Relaxed surfaces of Ni5S8 (F-43m)

Miller indices refer to the conventional cell with roughly a = 9.4 Å. A slab's termination, or an adsorbate's site, needn't be the most stable one. Unless it was free, the lattice is the bulk crystal's, which may come from another functional.

A (100) slab with Ni4S8 beyond the crystal's formula (14 Ni and 24 S atoms), relaxed in r2SCAN+rVV10:
38
Lattice="6.6025 0 0 0 6.6025 0 0 0 30.1543" pbc="T T F"
S 6.52 1.118 8.41
S 6.52 5.649 8.411
Ni 1.652 0.083 9.267
Ni 4.787 0.083 9.268
S 3.219 1.608 9.34
S 3.219 5.16 9.34
S 1.666 0.083 11.559
S 4.771 0.083 11.56
Ni 3.218 1.738 11.603
Ni 3.218 5.03 11.603
S 1.689 3.384 11.651
S 4.747 3.384 11.651
Ni 6.519 0.083 12.781
S 3.218 1.853 13.815
S 3.218 4.915 13.815
Ni 1.596 3.384 13.893
Ni 4.84 3.384 13.893
S 6.519 1.858 13.995
S 6.519 4.91 13.995
S 1.443 3.384 16.159
S 4.993 3.384 16.159
S 1.448 0.083 16.339
S 4.988 0.083 16.339
Ni 6.52 1.705 16.262
Ni 6.52 5.063 16.262
Ni 3.218 3.384 17.374
S 6.52 1.612 18.503
S 6.52 5.156 18.503
Ni 1.563 0.083 18.551
Ni 4.874 0.083 18.551
S 3.218 1.636 18.595
S 3.218 5.133 18.595
S 1.693 0.082 20.815
S 4.744 0.082 20.815
Ni 3.218 1.649 20.887
Ni 3.219 5.117 20.886
S 2.183 3.384 21.744
S 4.254 3.384 21.743

A (100) slab (15 Ni and 24 S atoms), relaxed in r2SCAN+rVV10:
39
Lattice="6.6025 0 0 0 6.6025 0 0 0 25.8149" pbc="T T F"
S 1.835 0 7.1
S 4.767 0 7.1
S 1.864 3.301 7.122
S 4.738 3.301 7.122
Ni 3.301 1.633 7.313
Ni 3.301 4.969 7.313
Ni 0 0 8.216
Ni 1.695 3.301 9.405
Ni 4.908 3.301 9.405
S 0 1.769 9.462
S 3.301 1.772 9.49
S 0 4.834 9.462
S 3.301 4.831 9.49
S 1.523 3.301 11.674
S 5.079 3.301 11.674
S 1.538 0 11.83
S 5.064 0 11.83
Ni 0 1.612 11.754
Ni 0 4.99 11.754
Ni 3.301 3.301 12.907
S 0 1.538 13.985
S 0 5.064 13.985
Ni 1.612 0 14.061
Ni 4.99 0 14.061
S 3.301 1.523 14.141
S 3.301 5.079 14.141
S 1.772 3.301 16.325
S 4.831 3.301 16.325
S 1.769 0 16.353
S 4.834 0 16.353
Ni 3.301 1.695 16.41
Ni 3.301 4.908 16.41
Ni 0 0 17.599
Ni 1.633 3.301 18.501
Ni 4.969 3.301 18.501
S 0 1.835 18.715
S 3.301 1.864 18.693
S 3.301 4.738 18.693
S 0 4.767 18.715

A (100) slab with Ni5S6 beyond the crystal's formula (30 Ni and 46 S atoms), relaxed in r2SCAN+rVV10:
76
Lattice="9.3373 0 0 0 9.3373 0 0 0 25.8149" pbc="T T F"
S 0.995 3.64 7.133
S 8.291 5.68 7.133
S 3.347 5.954 7.137
S 1.269 8.032 7.135
S 3.666 1.007 7.203
S 7.954 1.293 7.236
S 5.945 3.302 7.235
S 5.66 8.351 7.2
Ni 8.131 3.478 7.333
Ni 1.154 5.839 7.312
Ni 3.469 8.154 7.353
Ni 5.811 1.158 7.458
Ni 4.648 4.67 8.248
Ni 9.322 9.332 8.248
Ni 3.45 1.119 9.392
Ni 1.124 3.53 9.412
Ni 8.18 5.811 9.413
Ni 5.769 8.139 9.39
S 1.183 1.256 9.465
S 3.408 3.376 9.465
S 8.255 3.603 9.496
S 1.062 5.747 9.486
S 5.906 5.871 9.466
S 8.026 8.094 9.465
S 3.618 8.305 9.522
S 3.442 1.258 11.632
S 5.905 8.132 11.627
Ni 1.14 1.151 11.747
S 1.263 3.42 11.678
Ni 3.526 3.538 11.749
S 8.073 5.947 11.678
S 8.242 1.098 11.837
S 5.752 3.598 11.837
S 3.58 5.774 11.832
Ni 5.803 5.829 11.751
Ni 8.185 8.211 11.753
S 1.08 8.264 11.831
Ni 4.669 0.018 12.907
Ni 0 4.685 12.907
S 1.096 1.098 13.978
S 3.585 3.598 13.978
S 5.758 5.774 13.983
S 8.257 8.264 13.984
Ni 8.198 1.151 14.068
S 8.074 3.42 14.137
Ni 5.811 3.538 14.066
Ni 3.535 5.829 14.064
S 1.265 5.947 14.137
Ni 1.153 8.211 14.062
S 5.895 1.258 14.183
S 3.432 8.132 14.188
S 8.154 1.256 16.35
S 5.929 3.376 16.35
S 1.083 3.603 16.319
S 8.276 5.747 16.329
S 3.431 5.871 16.349
S 5.719 8.305 16.293
Ni 5.888 1.119 16.423
Ni 8.213 3.53 16.402
Ni 1.157 5.811 16.402
S 1.311 8.094 16.35
Ni 3.568 8.139 16.425
Ni 4.689 4.67 17.567
Ni 0.015 9.332 17.567
Ni 3.526 1.158 18.357
Ni 1.206 3.478 18.482
Ni 8.183 5.839 18.503
Ni 5.868 8.154 18.462
S 5.671 1.007 18.612
S 1.383 1.293 18.579
S 3.392 3.302 18.58
S 3.677 8.351 18.615
S 8.343 3.64 18.682
S 1.046 5.68 18.682
S 5.99 5.954 18.678
S 8.068 8.032 18.68

A (100) slab with Ni5S6 beyond the crystal's formula (15 Ni and 22 S atoms), relaxed in r2SCAN+rVV10:
37
Lattice="6.6025 0 0 0 6.6025 0 0 0 25.8149" pbc="T T F"
S 1.845 3.246 7.223
S 4.676 3.246 7.224
S 1.834 6.48 7.231
S 4.685 6.482 7.237
Ni 3.261 1.557 7.374
Ni 3.261 4.87 7.453
Ni 6.562 6.553 8.262
Ni 1.611 3.203 9.408
Ni 4.914 3.205 9.407
S 6.563 1.66 9.465
S 3.264 1.815 9.529
S 6.563 4.755 9.472
S 1.517 3.337 11.637
S 5.015 3.337 11.633
Ni 6.567 1.634 11.742
Ni 6.566 4.998 11.75
S 1.499 0.015 11.831
S 5.033 0.017 11.838
Ni 3.269 3.334 12.907
S 6.585 1.57 13.977
S 6.588 5.104 13.984
Ni 1.605 0.037 14.065
Ni 4.969 0.036 14.073
S 3.266 1.588 14.182
S 3.266 5.086 14.178
S 1.847 0.039 16.342
S 4.788 3.338 16.286
S 4.943 0.039 16.35
Ni 3.398 1.688 16.407
Ni 3.4 4.991 16.407
Ni 0.049 0.041 17.553
Ni 1.733 3.342 18.362
Ni 5.045 3.342 18.441
S 0.121 1.917 18.578
S 3.356 1.927 18.591
S 0.122 4.769 18.584
S 3.356 4.757 18.592

A (100) slab with S2 beyond the crystal's formula (30 Ni and 50 S atoms), relaxed in r2SCAN+rVV10:
80
Lattice="9.3373 0 0 0 9.3373 0 0 0 30.157" pbc="T T F"
S 2.499 0.98 7.47
S 3.462 1.304 9.205
S 5.957 8.064 9.159
S 8.326 1.012 9.258
S 1.306 3.426 9.292
S 5.684 3.685 9.282
S 3.638 5.731 9.306
S 8.024 5.973 9.286
Ni 1.219 1.156 9.369
Ni 3.483 3.551 9.443
S 1.005 8.267 9.361
Ni 5.839 5.881 9.479
Ni 8.144 8.161 9.484
Ni 9.33 4.677 10.399
Ni 4.682 9.295 10.406
Ni 8.171 1.134 11.539
S 1.056 1.081 11.556
S 5.894 1.253 11.633
S 8.063 3.419 11.62
Ni 5.794 3.549 11.571
S 3.577 3.582 11.643
Ni 3.526 5.816 11.579
Ni 1.105 8.187 11.604
S 5.743 5.772 11.658
S 1.247 5.922 11.653
S 3.405 8.104 11.654
S 8.22 8.254 11.662
S 8.075 1.258 13.822
S 5.92 3.422 13.834
S 3.413 5.934 13.85
Ni 5.808 1.152 13.92
Ni 8.192 3.527 13.912
Ni 1.14 5.813 13.942
S 1.249 8.086 13.861
Ni 3.52 8.202 13.937
S 3.579 1.096 14.003
S 1.089 3.585 14.013
S 8.248 5.752 13.986
S 5.747 8.26 13.987
Ni 0 0.028 15.078
Ni 4.669 4.673 15.078
S 8.249 3.585 16.144
S 5.759 1.096 16.154
Ni 3.529 1.152 16.237
Ni 1.145 3.527 16.245
S 1.089 5.752 16.171
Ni 8.198 5.813 16.215
Ni 5.817 8.202 16.22
S 3.59 8.26 16.17
S 1.262 1.258 16.335
S 3.417 3.422 16.323
S 5.924 5.934 16.307
S 8.088 8.086 16.296
S 3.443 1.253 18.524
S 1.274 3.419 18.537
S 5.76 3.582 18.514
S 3.595 5.772 18.499
S 8.09 5.922 18.504
S 5.932 8.104 18.503
S 1.117 8.254 18.495
Ni 1.166 1.134 18.618
S 8.281 1.081 18.601
Ni 3.543 3.549 18.586
Ni 5.812 5.816 18.578
Ni 8.232 8.187 18.553
Ni 0.007 4.677 19.758
Ni 4.656 9.295 19.751
Ni 5.854 3.551 20.714
Ni 3.498 5.881 20.678
Ni 1.194 8.161 20.673
Ni 8.118 1.156 20.788
S 8.333 8.267 20.796
S 1.011 1.012 20.899
S 8.032 3.426 20.865
S 3.654 3.685 20.875
S 5.699 5.731 20.851
S 1.313 5.973 20.871
S 5.875 1.304 20.952
S 3.381 8.064 20.998
S 6.838 0.98 22.687

A (100) slab with S6 beyond the crystal's formula (20 Ni and 38 S atoms), relaxed in r2SCAN+rVV10:
58
Lattice="9.3373 0 0 0 9.3373 0 0 0 25.8177" pbc="T T F"
S 6.648 2.684 6.485
S 5.757 1.002 7.15
S 5.496 4.119 7.389
Ni 5.832 1.23 9.403
S 8.086 1.425 9.413
S 5.927 3.551 9.38
S 8.33 5.799 9.44
S 3.377 6.051 9.355
S 1.3 8.134 9.439
S 3.592 1.101 9.477
S 1.014 3.757 9.473
S 5.691 8.346 9.49
Ni 8.172 3.601 9.601
Ni 1.188 5.95 9.644
Ni 3.487 8.237 9.648
Ni 9.329 0.106 10.544
Ni 4.633 4.801 10.62
S 5.729 1.202 11.636
Ni 3.512 1.219 11.732
Ni 1.128 3.637 11.746
Ni 8.202 5.912 11.731
Ni 5.791 8.299 11.742
S 1.245 1.359 11.793
S 3.398 3.509 11.799
S 8.233 3.692 11.802
S 1.084 5.85 11.82
S 5.918 6.033 11.81
S 8.076 8.185 11.785
S 3.578 8.342 11.827
S 3.424 1.359 14.025
S 1.271 3.509 14.018
S 5.773 3.692 14.015
S 3.585 5.85 13.998
S 8.088 6.033 14.008
S 5.93 8.185 14.033
S 1.09 8.342 13.99
Ni 1.157 1.219 14.085
Ni 3.541 3.637 14.072
Ni 5.804 5.912 14.087
Ni 8.215 8.299 14.076
S 8.277 1.202 14.182
Ni 0.036 4.801 15.197
Ni 4.677 0.106 15.274
Ni 5.834 3.601 16.217
Ni 3.48 5.95 16.174
Ni 1.182 8.237 16.169
S 1.077 1.101 16.34
S 3.655 3.757 16.345
S 8.315 8.346 16.328
Ni 8.174 1.23 16.415
S 5.92 1.425 16.404
S 8.079 3.551 16.438
S 5.676 5.799 16.378
S 3.369 8.134 16.378
S 1.292 6.051 16.463
S 8.51 4.119 18.428
S 8.249 1.002 18.668
S 7.358 2.684 19.333

A (100) slab with Ni3S18 beyond the crystal's formula (18 Ni and 42 S atoms), relaxed in r2SCAN+rVV10:
60
Lattice="9.3373 0 0 0 9.3373 0 0 0 25.8149" pbc="T T F"
S 8.026 1.299 7.016
S 6.001 1.015 7.197
S 8.321 3.324 7.192
S 0.127 6.111 7.538
S 3.213 9.197 7.524
S 1.194 5.699 9.193
S 3.624 8.12 9.172
S 5.77 0.949 9.27
S 8.365 3.552 9.265
Ni 3.486 1.045 9.44
S 3.418 3.289 9.419
S 6.031 5.902 9.426
S 1.285 1.264 9.518
Ni 1.22 3.474 9.464
Ni 8.273 5.837 9.451
S 8.06 8.042 9.544
Ni 5.847 8.097 9.468
S 3.424 1.215 11.676
S 1.268 3.401 11.75
Ni 3.521 3.472 11.729
Ni 5.836 5.793 11.744
S 8.095 5.894 11.689
S 8.253 1.064 11.825
Ni 1.15 1.151 11.768
S 5.762 3.551 11.846
S 3.596 5.713 11.821
S 5.92 8.05 11.758
S 1.075 8.245 11.808
Ni 8.169 8.164 11.783
Ni 0 4.634 12.907
Ni 4.669 9.304 12.907
S 1.085 1.064 13.99
Ni 8.188 1.151 14.047
S 3.575 3.551 13.969
S 5.741 5.713 13.994
Ni 1.168 8.164 14.032
S 8.262 8.245 14.006
S 5.914 1.215 14.139
S 8.07 3.401 14.065
Ni 5.816 3.472 14.086
Ni 3.501 5.793 14.071
S 1.243 5.894 14.126
S 3.417 8.05 14.057
S 8.053 1.264 16.297
S 1.277 8.042 16.271
Ni 3.491 8.097 16.347
Ni 5.851 1.045 16.375
S 5.92 3.289 16.396
Ni 8.118 3.474 16.351
Ni 1.065 5.837 16.364
S 3.306 5.902 16.389
S 3.567 0.949 16.545
S 0.972 3.552 16.549
S 8.143 5.699 16.622
S 5.713 8.12 16.643
S 9.211 6.111 18.277
S 6.124 9.197 18.291
S 3.337 1.015 18.618
S 1.016 3.324 18.623
S 1.311 1.299 18.799
